Relaxed structures: Bi3Co on amorphous HfSiO4

The learned potential PET-MAD made the oxide and the electrode by melting and quenching. DFT then relaxed the atoms toward forces of 0.1 eV/Å.

A periodic stack of oxide and electrode (Bi31Co10Hf19O76Si19), relaxed in r2SCAN:
155
Lattice="10.5 0 0 0 10.5 0 0 0 27.616" pbc="T T T"
Si 0.018 1.704 0.343
O 2.414 9.211 0.368
O 7.497 7.43 0.507
Hf 9.487 8.511 0.552
O 5.391 9.134 1.031
O 10.072 6.83 1.247
O 6.046 4.968 1.42
O 4.028 6.684 1.436
Hf 6.032 0.834 1.511
Si 6.745 8.417 1.564
O 7.737 9.739 1.571
O 3.854 0.895 1.723
O 3.465 4.039 1.666
O 0.102 1.539 1.933
Hf 1.905 10.415 1.948
O 8.869 4.646 2.046
Si 4.48 5.252 1.984
O 10.444 9.54 1.954
O 7.789 1.697 2.465
Si 9.87 5.838 2.51
O 5.569 2.505 2.634
Hf 7.248 3.745 2.699
Hf 3.631 2.492 2.933
O 6.743 7.711 3.005
Hf 9.159 0.36 3.097
O 2.587 9.003 3.092
O 0.721 5.371 3.228
O 2.041 1.164 3.625
O 4.546 5.216 3.619
O 9.178 6.749 3.721
Si 7.958 7.768 4.138
O 8.468 9.279 4.191
O 7.162 4.568 4.427
Si 2.713 8.563 4.644
O 9.603 1.266 4.726
O 3.968 2.012 4.881
O 3.966 7.528 4.859
Si 4.104 5.915 5.04
O 1.368 7.798 5.108
Si 2.714 1.03 5.16
Hf 0.847 5.891 5.172
O 10.063 4.008 5.502
O 2.686 5.288 5.493
O 7.328 7.087 5.453
O 2.995 9.957 5.467
Si 6.905 5.53 5.725
O 5.317 5.551 6.061
O 1.694 1.642 6.245
Hf 10.317 2.097 6.329
Si 9.436 4.648 6.945
O 7.83 4.956 6.914
O 10.321 5.995 6.942
Bi 6.211 0.789 7.496
O 9.728 3.351 7.857
Bi 9.31 10.144 7.967
Bi 5.065 8.67 8.652
Bi 1.264 7.874 8.836
Co 7.319 9.818 9.543
Bi 1.489 0.412 9.572
Co 9.42 8.407 9.855
Bi 4.852 0.717 10.22
Bi 7.749 1.936 10.161
Co 9.514 0.134 10.649
Bi 7.179 7.376 10.595
Bi 2.821 6.943 11.327
Co 0.827 9.031 11.321
Bi 0.261 2.62 11.355
Bi 10.242 6.502 11.518
Co 9.041 8.87 12.189
Bi 3.241 3.016 12.684
Bi 2.61 10.333 12.804
Co 0.004 0.324 12.864
Bi 7.847 0.414 13.167
Bi 7.273 7.641 13.766
Co 0.993 2.363 13.958
Bi 9.029 3.505 14.067
Bi 4.04 7.741 14.136
Bi 0.151 8.641 14.251
Bi 5.49 4.552 14.537
Bi 1.544 4.942 14.568
Co 9.616 1.142 14.991
Bi 5.331 1.525 15.393
Co 3.145 3.115 15.451
Bi 1.702 0.922 15.992
Co 0.076 3.251 16.291
Bi 9.389 5.89 16.394
Bi 5.919 8.723 16.508
Bi 8.854 9.656 16.752
Bi 8.177 2.237 17.112
Bi 6.43 5.541 17.238
Bi 3.202 5.05 17.363
Bi 3.918 2.225 18.02
Bi 0.386 1.8 18.629
Bi 0.412 4.783 18.684
O 6.411 6.269 20.138
O 7.39 9.012 20.513
O 4.887 0.01 20.862
Si 7.117 7.468 20.919
O 3.118 6.061 21.434
O 5.738 3.872 21.567
Hf 5.057 5.793 21.7
O 8.485 6.929 21.654
O 2.34 10.099 21.774
Si 3.742 0.365 21.9
O 8.471 3.337 21.905
O 0.554 6.67 22.03
O 5.902 7.709 22.048
Hf 6.428 9.889 22.015
O 10.053 9.117 22.085
O 7.024 1.335 22.235
Si 6.884 3.005 22.231
O 3.478 1.917 22.276
O 1.502 4.182 22.33
Si 1.848 5.752 22.377
Si 9.762 7.557 22.37
O 0.389 1.573 22.898
Hf 0.906 10.088 23.089
O 4.532 10.173 23.281
Hf 9.087 2.324 23.454
Hf 2.12 2.709 23.455
O 4.896 5.685 23.65
O 7.442 9.132 23.693
O 7.018 3.249 23.876
O 2.128 6.098 23.969
O 9.55 7.547 24.059
O 1.56 8.755 24.448
O 2.505 0.755 24.573
O 9.988 3.482 24.738
Si 8.109 8.144 24.745
Si 4.088 0.232 24.759
O 2.946 3.699 24.905
O 10.433 0.16 25.062
O 8.12 1.31 25.112
O 5.048 1.428 25.138
Hf 3.879 5.422 25.236
O 7.54 6.818 25.415
Hf 0.925 6.982 25.375
Hf 6.44 2.66 25.737
Si 9.033 0.215 25.854
O 3.841 9.615 25.917
O 8.419 9.193 26.05
Si 9.653 4.125 26.199
O 5.443 4.339 26.189
O 10.271 5.597 26.204
Hf 1.736 9.966 26.182
O 2.612 6.78 26.409
O 8.029 4.134 26.486
O 5.137 6.823 26.462
O 0.329 8.484 26.704
Hf 6.768 5.798 26.926
O 10.303 3.159 27.338
O 9.356 0.64 27.395
O 1.416 1.017 27.477
O 6.432 1.671 27.52
Hf 3.918 7.953 27.585

A periodic stack of oxide and electrode (Bi31Co10Hf19O76Si19), relaxed in r2SCAN:
155
Lattice="10.5 0 0 0 10.5 0 0 0 26.9742" pbc="T T T"
O 4.898 1.112 0.24
O 1.187 4.785 0.177
O 2.306 0.212 0.251
O 8.676 1.266 0.272
O 3.681 5.564 0.341
O 1.543 7.774 0.341
O 3.107 2.926 0.728
O 7.333 9.041 0.806
Si 2.586 4.502 0.876
Hf 5.556 9.753 0.856
Hf 0.997 9.593 1.102
O 9.762 3.352 1.415
Hf 8.389 7.535 1.452
Si 9.465 1.79 1.578
O 5.604 4.102 1.712
Hf 4.77 2.387 1.869
O 9.345 5.713 1.898
O 0.265 0.918 1.996
O 6.733 6.563 2.045
O 6.205 0.917 2.36
O 2.577 4.631 2.488
O 9.824 8.712 2.473
O 4.665 9.058 2.49
Si 6.215 5.217 2.757
O 8.586 1.808 2.981
O 2.276 10.064 3.047
Hf 9.351 4.326 3.357
O 7.42 4.389 3.43
Si 7.335 0.867 3.521
Si 3.617 9.284 3.641
O 4.008 2.217 3.696
O 7.832 9.84 3.751
O 0.887 3.072 3.904
Si 1.798 4.466 3.867
O 5.093 5.549 3.897
Hf 1.208 1.02 4.008
O 0.654 5.613 3.966
Si 9.322 9.208 3.967
O 3.059 7.972 4.413
O 10.237 10.395 4.557
O 4.287 10.21 4.837
O 6.801 1.519 4.886
O 9.265 7.9 4.902
O 2.866 4.56 5.059
O 9.232 4.788 5.316
Si 4.39 5.141 5.292
Hf 5.013 2.057 5.41
O 2.089 0.654 5.737
Hf 10.235 6.382 5.698
O 5.168 3.916 5.998
Si 2.995 7.537 5.996
O 4.197 6.461 6.229
O 1.56 6.927 6.328
Si 3.428 10.399 6.265
O 3.247 8.912 6.879
O 4.357 0.993 6.988
Bi 10.427 9.431 7.932
Bi 8.466 2.083 8.237
Bi 7.392 8.28 8.548
Bi 9.821 5.736 8.769
Bi 6.937 4.575 9.335
Co 8.582 10.372 9.522
Bi 0.507 1.363 9.666
Co 9.524 8.052 10.038
Bi 6.324 0.623 10.471
Bi 1.59 8.4 10.467
Bi 5.093 7.078 10.855
Co 7.291 8.76 11.104
Bi 4.181 3.604 11.236
Bi 1.535 5.555 11.628
Bi 8.423 6.435 11.726
Co 6.313 4.944 11.901
Bi 9.592 9.996 11.855
Bi 7.344 2.642 12.711
Co 4.045 5.737 12.95
Bi 6.378 8.701 13.453
Bi 2.691 7.912 13.591
Co 5.024 3.517 13.772
Bi 2.37 3.517 13.909
Bi 4.775 0.934 14.042
Bi 6.453 5.509 14.538
Bi 10.397 6.594 14.919
Co 4.768 7.48 15.009
Co 6.8 2.252 15.328
Bi 9.531 3.1 15.295
Co 3.666 5.262 15.282
Bi 0.789 0.354 15.438
Bi 8.196 10.464 15.364
Co 2.394 7.264 16.098
Bi 4.507 3.012 16.494
Bi 4.043 9.446 16.589
Bi 1.57 4.984 17.024
Bi 0.013 8.501 17.215
Bi 4.921 6.305 17.356
Bi 7.62 3.716 17.51
Bi 6.709 0.818 17.776
Bi 2.542 7.561 18.776
O 0.011 1.681 19.982
O 0.731 9.538 20.172
O 9.95 4.355 20.356
O 4.574 3.556 20.626
O 9.582 6.983 20.693
O 7.435 5.299 20.763
Si 0.155 0.356 20.894
Si 0.198 3.031 20.923
O 1.84 3.248 20.959
Si 9.008 5.509 21.077
Si 3.357 2.925 21.485
O 9.261 10.096 21.464
Hf 5.699 4.887 21.651
Hf 0.256 8.232 21.671
O 3.539 1.342 21.78
O 4.503 6.395 21.87
O 2.287 8.748 22.127
O 1.019 0.591 22.295
O 9.937 2.534 22.277
O 1.149 6.503 22.577
O 9.267 5.389 22.691
O 3.649 3.738 22.907
Hf 3.117 7.163 23.031
Hf 2.958 10.466 23.045
O 6.761 0.623 23.111
Hf 8.366 9.924 23.199
O 0.994 4.059 23.412
O 6.415 4.639 23.445
Si 0.203 5.428 23.433
O 7.143 8.358 23.398
O 9.977 8.582 23.592
O 4.428 8.76 23.623
Hf 0.479 2.167 23.954
Si 5.864 8.429 24.384
Si 6.067 0.798 24.547
O 9.235 0.754 24.536
O 4.459 0.992 24.461
Si 3.313 4.069 24.469
O 1.906 0.684 24.57
O 3.181 5.701 24.56
O 2.079 7.984 24.772
O 10.469 5.912 24.962
O 2.224 3.047 25.129
O 5.661 7.005 25.166
Hf 6.148 5.014 25.305
O 6.239 9.803 25.304
O 6.999 1.879 25.374
O 4.624 3.7 25.388
O 9.706 2.96 25.488
Hf 0.154 7.99 25.473
Si 8.603 1.756 25.694
Hf 3.197 1.492 26.091
O 7.754 4.663 26.304
Hf 3.181 7.209 26.331
O 10.277 9.569 26.578
O 9.235 7.028 26.715
O 4.328 8.656 26.78
Hf 9.691 4.95 26.873

A periodic stack of oxide and electrode (Bi31Co10Hf19O76Si19), relaxed in r2SCAN:
155
Lattice="10.5 0 0 0 10.5 0 0 0 27.0916" pbc="T T T"
O 5.637 9.795 0.028
Hf 1.225 2.438 0.233
O 3.225 5.665 0.43
O 9.826 2.167 0.554
Hf 10.237 6.537 0.641
O 1.173 7.948 0.844
Si 2.116 9.25 0.77
O 8.123 10.013 0.978
O 5.416 7.364 1.143
Si 5.114 8.946 1.323
O 1.308 0.054 1.452
O 8.796 7.386 1.51
O 3.524 9.091 1.599
O 7.652 3.093 1.942
Hf 4.321 5.988 1.945
O 2.193 2.783 1.953
O 0.249 5.184 2.025
O 4.768 3.822 2.074
Si 6.338 3.746 2.633
O 6.022 9.409 2.583
Si 3.559 2.763 2.733
Hf 8.216 8.9 2.675
O 4.366 1.387 2.801
O 6.474 5.359 2.901
Si 0.647 0.035 3.008
O 10.06 9.367 3.159
O 10.389 1.428 3.344
O 3.208 6.632 3.398
Si 0.015 5.241 3.611
O 7.68 0.384 3.809
Hf 8.608 2.097 3.768
O 8.91 5.06 3.913
Hf 5.591 0.418 3.994
O 6.379 2.88 3.991
O 1.895 10.31 4.008
O 7.643 7.468 4.083
O 3.353 3.461 4.189
Si 7.501 5.896 4.177
O 0.642 6.619 4.203
O 0.742 4.02 4.434
Si 2.2 6.786 4.672
O 4.374 9.568 4.666
Si 2.177 3.981 5.22
Si 2.846 9.68 5.167
O 6.823 5.186 5.467
O 2.336 8.162 5.487
O 2.522 5.514 5.644
O 8.365 2.511 5.656
O 5.379 1.44 5.778
Hf 6.569 3.288 6.064
O 2.843 0.153 6.447
O 2.287 3.007 6.483
Hf 3.805 1.838 6.991
O 5.142 3.314 7.455
Bi 8.936 10.429 7.547
Bi 8.01 7.508 8.498
Bi 0.996 7.75 9.041
Bi 8.247 4.169 9.06
Bi 0.815 1.101 9.152
Bi 4.939 7.656 9.421
Bi 4.017 0.325 9.614
Bi 4.611 4.5 9.827
Bi 7.386 0.811 9.896
Co 9.537 9.355 10.045
Bi 1.032 4.635 10.138
Co 9.499 6.546 10.379
Co 1.789 9.635 10.618
Co 6.793 5.643 10.717
Co 6.993 3.17 11.218
Bi 7.618 8.087 11.666
Co 5.12 6.823 11.941
Bi 10.434 0.594 11.957
Bi 4.593 2.206 11.987
Bi 8.861 4.806 12.175
Bi 0.313 7.958 12.215
Bi 3.552 8.749 12.269
Co 5.696 4.62 12.623
Bi 3.043 5.421 12.667
Bi 7.722 1.895 13.366
Co 7.542 4.397 14.373
Bi 6.135 6.757 14.426
Bi 2.233 0.812 14.689
Bi 5.415 10.41 14.722
Bi 5.127 3.588 14.975
Bi 9.175 6.226 15.501
Bi 2.014 3.517 15.966
Bi 9.004 3.3 16.25
Co 4.276 1.637 16.396
Co 6.472 3.729 17.099
Bi 4.793 6.016 17.294
Bi 1.99 0.827 17.637
Bi 6.792 1.167 17.648
Bi 4.588 9.574 17.621
Bi 7.671 5.759 18.147
Bi 4.532 3.008 18.643
O 1.558 5.38 20.231
O 0.758 8.307 20.238
Si 0.879 6.756 20.74
O 3.607 0.397 20.873
O 8.99 9.664 20.878
O 6.341 10.033 20.857
O 9.837 6.325 20.961
O 0.951 0.202 21.224
O 2.147 2.632 21.3
Si 0.046 9.353 21.313
O 6.607 4.821 21.476
Si 4.825 10.001 21.515
Si 2.284 1.051 21.586
O 4.403 8.456 21.579
Si 7.597 9.278 21.602
O 7.387 7.675 21.819
Hf 8.224 5.789 21.911
Hf 1.861 4.49 22.075
O 1.843 6.898 22.113
O 3.703 5.156 22.25
O 9.04 4.082 22.732
O 10.419 8.678 22.788
O 8.31 1.394 22.877
O 4.994 0.177 22.988
Hf 5.415 4.456 23
Hf 3.841 7.268 23.062
O 7.424 9.613 23.218
O 2.473 0.945 23.264
O 0.241 2.243 23.273
Si 9.166 2.608 23.375
O 6.29 2.821 23.541
O 0.577 5.417 23.54
O 5.617 6.336 23.632
O 2.514 8.808 23.697
O 8.256 6.271 23.945
Hf 6.636 0.98 23.955
O 2.352 3.494 23.99
Hf 0.977 7.462 23.989
Si 1.601 2.069 24.123
Hf 6.906 7.871 24.154
O 4.975 8.573 24.474
O 2.745 6.478 24.655
Hf 3.642 10.079 24.755
Hf 9.603 5.057 24.887
O 8.919 3.038 24.967
O 4.679 4.176 25.05
O 4.778 1.324 25.228
O 1.432 1.439 25.57
O 10.413 6.833 25.637
O 7.478 0.76 25.817
Hf 2.81 4.822 25.779
O 7.561 8.595 25.832
Si 4.809 2.788 25.977
O 0.939 4.201 26.302
O 2.613 9.616 26.367
O 3.366 2.949 26.714
Si 7.261 9.917 26.74
O 6.166 2.97 26.817
O 8.829 4.901 26.796
Hf 8.203 2.974 26.939

A periodic stack of oxide and electrode (Bi31Co10Hf19O76Si19), relaxed in r2SCAN:
155
Lattice="10.5 0 0 0 10.5 0 0 0 26.9864" pbc="T T T"
O 8.96 2 0.131
O 3.574 3.194 0.255
Si 0.01 1.657 0.352
O 0.147 0.04 0.537
O 9.404 6.603 0.523
O 1.374 4.663 0.748
O 3.133 10.083 0.699
Hf 4.59 1.377 0.841
O 6.308 2.337 0.793
Si 7.837 2.64 1.107
O 8.139 4.197 1.242
Hf 0.646 6.419 1.261
O 6.586 7.239 1.37
O 9.019 8.899 1.649
O 0.53 2.261 1.788
O 3.432 5.454 1.861
O 1.211 8.582 1.873
Si 10.384 9.654 1.866
Hf 2.408 3.4 2.102
Si 2.787 9.252 2.072
O 5.828 0.095 2.178
Hf 8.123 5.932 2.167
O 3.952 8.191 2.22
O 3.381 1.758 2.355
O 8.143 1.755 2.563
O 10.023 5.889 2.912
Si 6.802 0.899 3.212
O 10.382 10.491 3.249
Hf 5.647 8.184 3.3
Si 3.549 5.692 3.499
O 2.561 9.988 3.521
Hf 10.213 2.164 3.711
O 1.063 3.693 3.682
O 7.338 4.854 3.665
O 7.657 7.467 3.739
O 3.501 4.08 3.885
O 2.078 6.304 3.913
O 4.873 6.478 3.945
O 6.089 2.016 4.102
O 7.431 10.223 4.158
O 4.804 9.238 4.727
O 9.355 3.643 4.811
Hf 0.443 5.425 4.764
O 10.143 7.967 4.936
O 1.019 1.463 5.019
Si 3.473 10.111 4.956
Si 7.969 4.493 5.077
Si 8.564 7.525 5.097
Hf 0.535 9.878 5.155
O 3.819 1.134 5.373
Hf 2.572 2.972 5.457
O 8.772 5.937 5.592
Si 7.785 10.165 5.791
O 9.342 0.136 5.892
O 2.314 9.536 5.947
Hf 5.712 2.248 6.022
O 7.034 3.765 6.131
O 1.449 4.483 6.109
O 7.785 8.54 6.101
O 4.161 3.385 6.462
O 6.749 0.584 6.581
Bi 3.684 5.994 8.163
Bi 1.486 2.016 8.584
Bi 0.534 8.824 8.897
Bi 0.334 5.368 9.016
Bi 4.899 3.045 9.44
Bi 8.849 1.937 9.523
Bi 6.996 5.981 9.624
Co 2.55 4.159 9.789
Co 2.375 6.903 10.146
Co 0.515 0.541 10.459
Co 4.545 5.452 10.54
Co 0.274 3.328 10.722
Bi 4.727 8.008 10.863
Bi 8.756 8.273 11.098
Co 0.181 6.566 11.281
Bi 2.45 1.934 11.593
Bi 6.406 1.296 11.766
Bi 1.506 8.822 11.773
Bi 2.381 5.209 12.172
Bi 6.146 4.467 12.271
Bi 9.347 4.813 12.449
Bi 9.648 1.553 12.466
Bi 3.997 9.812 14.061
Bi 7.765 9.582 14.288
Bi 5.603 7.086 14.378
Bi 4.532 2.558 14.591
Bi 0.93 9.313 15.043
Bi 1.548 1.935 15.51
Bi 2.742 6.102 15.671
Co 5.672 9.268 15.922
Co 3.889 0.67 16.365
Co 3.191 8.666 16.412
Bi 6.62 1.103 16.516
Bi 6.297 4.606 16.812
Co 5.021 6.997 16.88
Bi 7.488 7.863 17.22
Bi 3.753 2.945 17.735
Bi 1.772 10.342 17.853
Bi 4.8 9.579 18.362
Bi 2.886 6.909 18.527
Bi 5.861 6.175 19.306
O 10.332 7.942 20.005
O 8.09 9.401 20.588
O 6.54 0.959 20.702
O 4.617 2.784 20.771
Si 9.555 8.983 21.014
O 0.274 5.502 21.312
Si 0.429 7.069 21.29
O 1.553 2.861 21.449
Si 5.964 2.261 21.481
Si 6.937 10.114 21.494
O 5.68 9.075 21.595
O 0.002 10.132 21.581
O 7.121 3.338 21.803
O 1.7 7.818 21.904
O 2.965 0.299 22.082
Hf 3.257 2.249 22.172
O 9.599 7.753 22.23
O 3.033 4.769 22.493
Hf 1.018 4.248 22.682
Hf 1.559 9.701 22.739
O 4.456 7.043 22.817
O 5.35 1.827 22.986
Si 5.57 8.21 22.966
O 7.434 10.437 22.994
O 7.011 7.575 23.264
Si 4.06 5.589 23.395
Hf 7.066 3.832 23.71
O 10.452 2.978 23.838
O 5.333 4.771 23.89
O 2.451 2.733 24.046
O 8.5 5.106 23.97
Hf 8.749 7.014 23.984
O 0.635 6.2 24.116
O 5.056 9.266 24.135
O 1.066 0.448 24.235
Si 1.054 2.029 24.549
O 2.261 8.475 24.548
Hf 6.429 0.605 24.604
O 3.164 5.916 24.806
O 7.215 2.347 24.934
Si 1.79 6.936 24.933
O 9.616 8.308 25.24
Hf 3.758 9.36 25.726
O 4.658 0.646 25.873
O 7.241 7.125 25.887
O 7.332 10.053 26.042
O 0.962 2.166 26.178
O 4.75 7.939 26.536
O 1.853 6.909 26.575
Hf 8.413 8.588 26.7
Hf 3.379 5.101 26.823
O 5.315 5.44 26.791
Si 5.956 6.901 26.852

A periodic stack of oxide and electrode (Bi31Co10Hf19O76Si19), relaxed in r2SCAN:
155
Lattice="10.5 0 0 0 10.5 0 0 0 27.9399" pbc="T T T"
O 9.464 2.669 0.024
O 3.69 8.28 0.216
O 6.391 4.606 0.279
Si 5.143 3.674 0.669
O 3.699 4.525 0.775
O 8.782 10.341 1.038
Hf 0.354 6.551 1.224
O 2.438 6.476 1.437
O 6.943 7.163 1.401
Si 1.058 9.804 1.516
Hf 7.175 9.151 1.618
Hf 9.253 1.716 1.677
O 9.126 5.605 1.695
Si 3.923 8.927 1.717
O 5.33 9.751 1.745
O 1.081 4.43 1.946
Si 2.627 4.956 1.998
O 0.215 8.498 2.044
O 2.591 9.795 1.983
O 0.49 0.689 2.185
O 5.328 3.096 2.153
O 7.46 1.658 2.491
O 4.051 7.88 2.927
Si 6.57 2.831 3.184
O 7.468 4.203 3.295
Hf 7.375 6.257 3.287
O 0.615 6.483 3.343
O 8.169 8.401 3.29
O 9.949 2.622 3.397
O 3.256 4.766 3.464
Hf 10.135 4.681 3.581
Hf 10.013 8.012 4.094
Hf 0.888 1.339 4.181
O 2.774 1.691 4.175
O 0.93 9.708 4.317
O 8.973 6.152 4.482
O 5.95 6.49 4.536
O 5.937 2.336 4.574
Hf 4.246 7.397 4.79
O 1.063 4.193 4.885
Si 2.577 4.785 5.007
Hf 4.18 2.101 5.447
O 2.737 6.319 5.46
O 4.397 9.007 5.81
O 3.485 3.843 5.944
O 0.324 0.849 6.02
O 10.102 8.58 6.023
Si 0.714 9.757 6.004
O 2.041 9.464 6.841
O 3.949 0.829 6.869
Si 3.663 9.731 7.105
O 4.137 9.165 8.489
Bi 5.466 7.243 8.818
Bi 8.715 0.932 9.737
Bi 6.256 4.072 9.837
Bi 1.382 0.414 9.984
Bi 0.424 3.335 10.288
Bi 3.205 6.514 10.658
Bi 8.485 5.701 11.026
Co 8.448 3.014 11.254
Bi 6.411 8.752 11.298
Co 5.855 6.149 11.414
Co 10.165 1.346 11.997
Bi 10.125 9.158 12.011
Co 8.014 0.102 12.09
Bi 6.018 1.889 12.051
Bi 3.397 9.135 12.33
Bi 2.212 1.934 12.614
Co 6.986 4.231 12.797
Bi 4.294 4.806 13.047
Bi 9.838 4.082 13.453
Co 8.239 2.044 13.594
Bi 6.882 6.685 13.868
Bi 6.781 10.171 14.39
Bi 10.262 0.653 14.689
Bi 2.69 7.183 14.68
Bi 9.921 7.386 14.869
Bi 6.944 3.466 15.398
Bi 3.555 10.469 15.815
Co 9.495 2.978 15.924
Bi 1.634 3.762 15.922
Co 8.01 1.019 16.139
Bi 5.789 7.017 16.801
Co 5.928 9.698 16.759
Co 3.531 8.092 16.91
Bi 9.586 5.298 17.209
Bi 8.565 9.156 17.259
Bi 6.127 1.516 17.994
Bi 9.677 1.719 18.11
Bi 2.712 1.966 18.107
Bi 2.228 6.037 18.086
Bi 1.64 9.37 18.238
Bi 4.696 9.234 19.019
O 4.695 6.226 20.344
O 7.489 7.557 20.524
O 9.44 9.589 20.48
O 1.228 1.43 21.247
Hf 3.088 5.488 21.194
O 2.786 3.584 21.315
Si 8.6 8.463 21.272
Hf 9.911 0.779 21.438
O 7.255 4.578 21.425
Hf 6.282 6.275 21.465
O 3.896 1.171 21.624
O 8.823 2.384 21.675
Si 2.578 2.073 21.797
O 1.49 6.396 21.834
O 9.849 4.801 22.005
O 9.592 7.454 22.059
Si 8.518 3.888 22.15
O 7.826 9.417 22.383
Si 0.022 6.211 22.463
O 4.409 5.7 22.863
O 6.588 7.236 23.18
O 5.297 9.544 23.18
O 10.254 0.105 23.263
Hf 4.666 0.839 23.413
Si 6.727 8.812 23.404
O 6.334 1.804 23.488
O 2.587 2.048 23.512
O 8.084 3.819 23.757
O 0.144 6.178 24.082
O 2.683 4.489 24.246
Si 6.766 3.064 24.399
Si 4.224 5.062 24.355
O 5.402 3.941 24.525
Si 2.021 3.083 24.681
Si 0.168 10.248 24.75
O 0.433 3.107 24.836
O 7.247 9.086 24.934
O 1.756 10.256 25.019
O 4.298 0.826 25.439
O 10.126 8.761 25.353
O 7.416 2.643 25.818
O 4.183 5.835 25.783
O 9.779 0.651 25.858
Hf 0.147 6.79 25.883
Hf 9.327 3.092 26.047
O 4.873 8.716 25.973
O 2.669 2.745 26.135
O 2.055 7.718 26.117
Si 6.431 8.458 26.193
Hf 3.087 9.546 26.353
O 9.162 5.096 26.455
O 6.832 6.92 26.469
Si 3.786 1.731 26.706
Hf 9.346 9.598 27.13
O 1.176 5.765 27.343
Hf 3.1 6.479 27.296
O 7.224 9.239 27.44
O 4.931 2.553 27.481
O 3.168 0.572 27.628
O 9.544 7.489 27.627
Hf 7.818 5.904 27.803
O 0.776 9.746 27.857

A periodic stack of oxide and electrode (Bi31Co10Hf19O76Si19), relaxed in r2SCAN:
155
Lattice="10.5 0 0 0 10.5 0 0 0 26.9001" pbc="T T T"
O 4.524 3.931 0.245
Si 2.94 4.282 0.246
O 6.491 5.548 0.208
Si 5.679 6.97 0.213
O 2.432 8.516 0.193
Si 2.122 10.114 0.274
Si 6.139 3.974 0.395
O 2.463 5.834 0.466
O 6.663 8.133 0.704
Si 9.59 0.001 0.936
O 9.807 6.199 0.94
O 5.984 0.448 0.952
O 3.266 0.392 1.086
O 0.754 0.004 1.179
Si 2.877 7.258 1.178
O 4.478 7.041 1.313
O 2.397 3.483 1.567
O 8.917 9.271 1.694
O 9.276 1.317 1.83
O 6.811 3.457 1.765
Si 4.633 0.528 1.93
Hf 7.006 9.328 2.208
O 10.169 3.441 2.415
O 2.161 7.581 2.566
Hf 10.107 5.403 2.716
O 4.905 9.63 2.758
Hf 0.527 1.513 3.024
O 4.471 1.706 2.974
Hf 8.18 2.746 2.959
Si 2.519 3.94 3.11
O 7.287 0.68 3.378
O 1.547 5.191 3.396
O 3.975 4.237 3.727
O 2.022 2.601 3.92
O 8.552 4.646 3.874
O 6.816 8.21 3.881
O 0.918 10.429 4.075
O 10.335 6.864 4.167
O 4.242 7.019 4.225
O 9.652 1.865 4.471
Hf 2.08 7.089 4.541
Hf 4.738 8.913 4.679
O 7.014 2.744 4.765
Si 6.84 1.096 4.89
Hf 3.906 2.069 4.943
O 5.354 0.541 5.226
O 2.885 8.866 5.259
Hf 4.537 5.297 5.369
Si 7.028 7.59 5.405
O 6.666 5.982 5.457
Si 9.882 7.154 5.721
O 8.514 8.005 5.849
Hf 8.129 4.431 5.887
O 2.746 5.785 5.889
Hf 1.386 10.111 5.922
O 7.908 0.607 5.99
O 2.755 0.982 6.067
Si 9.297 1.478 6.068
O 4.598 3.443 6.111
O 0.69 8.016 6.143
O 5.862 8.34 6.216
O 9.53 5.726 6.396
O 9.042 2.913 6.744
O 10.391 0.579 6.787
Bi 6.194 4.381 8.487
Bi 6.937 1.528 9.196
Bi 2.834 7.373 9.164
Bi 10.422 4.573 9.669
Bi 5.801 8.468 10.205
Bi 9.842 1.52 10.397
Bi 7.687 5.614 10.866
Co 1.763 5.776 10.941
Bi 4.182 4.821 10.964
Bi 10.432 7.724 10.958
Bi 2.59 9.658 11.254
Bi 4.936 1.291 11.46
Co 3.816 7.29 11.691
Bi 1.424 3.466 12.348
Co 7.015 7.684 12.363
Co 5.099 9.299 12.59
Bi 8.769 3.238 12.701
Bi 7.987 10.102 12.841
Bi 1.79 6.607 13.418
Co 5.956 0.799 13.897
Bi 5.176 6.776 13.891
Bi 5.252 3.302 14.005
Bi 8.791 7.058 14.11
Bi 0.671 9.647 14.166
Co 6.493 8.91 14.656
Bi 3.861 10.022 14.727
Bi 2.379 2.679 15.366
Co 8.893 9.491 15.415
Bi 9.395 1.676 15.55
Co 7.018 0.45 15.905
Co 4.804 1.572 16.095
Bi 6.782 3.398 16.6
Co 5.083 9.486 16.889
Bi 0.421 8.206 16.981
Bi 3.582 7.255 17.126
Bi 7.255 8.109 17.083
Bi 2.817 0.193 17.933
Bi 3.777 3.477 17.889
Bi 9.249 0.009 18.072
Bi 6.088 0.853 18.374
Bi 4.471 8.67 19.527
O 8.82 4.511 19.811
O 8.622 7.193 20.446
O 1.322 2.92 20.578
Si 8.034 5.652 20.642
O 9.475 1.61 20.697
O 6.453 5.515 20.826
Hf 9.986 3.491 21.084
O 7.119 0.785 21.614
O 3.334 4.254 21.597
Si 2.182 3.218 21.927
Si 8.611 1.258 22.009
O 5.518 2.851 21.956
Si 9.281 7.21 21.966
O 8.902 5.562 22.139
Hf 5.159 4.794 22.198
O 0.35 7.443 22.193
Si 5.905 1.409 22.504
O 4.719 0.342 22.63
O 8.639 2.845 22.623
O 0.872 4.011 22.7
O 8.438 8.189 22.918
O 2.533 2.036 23.002
O 9.248 0.292 23.093
O 4.016 6.073 23.388
O 5.946 7.814 23.393
O 1.339 9.906 23.39
O 6.434 4.732 23.77
Hf 1.348 7.896 23.841
Hf 3.159 0.291 23.859
O 6.657 1.733 23.981
O 3.367 8.505 24.023
Si 4.572 7.372 24.13
Si 7.339 8.231 24.122
Hf 7.744 3.559 24.377
Hf 10.378 0.202 24.681
Hf 0.647 3.975 24.689
O 10.332 2.197 24.832
O 0.834 6.126 24.822
O 7.054 9.639 24.859
O 9.261 4.684 25.222
O 7.9 7.185 25.224
O 10.458 8.494 25.178
O 4.484 0.586 25.36
O 1.824 0.223 25.718
Hf 6.317 0.716 25.749
O 4.937 7.215 25.702
O 2.218 3.726 25.839
Hf 9.653 6.652 25.917
O 6.797 2.958 26.163
O 9.122 0.207 26.332
